Relaxed surfaces of CTa2 (P-3m1)

Miller indices refer to the conventional cell with roughly a = 3.1 Å, c = 4.9 Å. A slab's termination, or an adsorbate's site, needn't be the most stable one. Unless it was free, the lattice is the bulk crystal's, which may come from another functional.

A (0001) slab with Ta4 beyond the crystal's formula (CTa6), relaxed in r2SCAN:
7
Lattice="3.1103 0 0 -1.5552 2.6936 0 0 0 27.2904" pbc="T T F"
Ta 1.829 0.74 7.766
Ta -0.555 2.116 9.976
Ta 1.573 0.888 12.395
C 0 0 13.645
Ta -0.018 1.806 14.895
Ta 2.11 0.577 17.314
Ta -0.274 1.954 19.524
